Relaxed crystal structures

Ba2CdZnTe4 (I-42m), relaxed in r2SCAN+rVV10:
{"group": "I-42m", "cell": {"a": 8.231, "c": 7.631}, "sites": [["Ba", "4c", 0, 0.5, 0], ["Cd", "2a", 0, 0, 0], ["Zn", "2b", 0, 0, 0.5], ["Te", "8i", 0.176, 0.176, 0.2645]]}
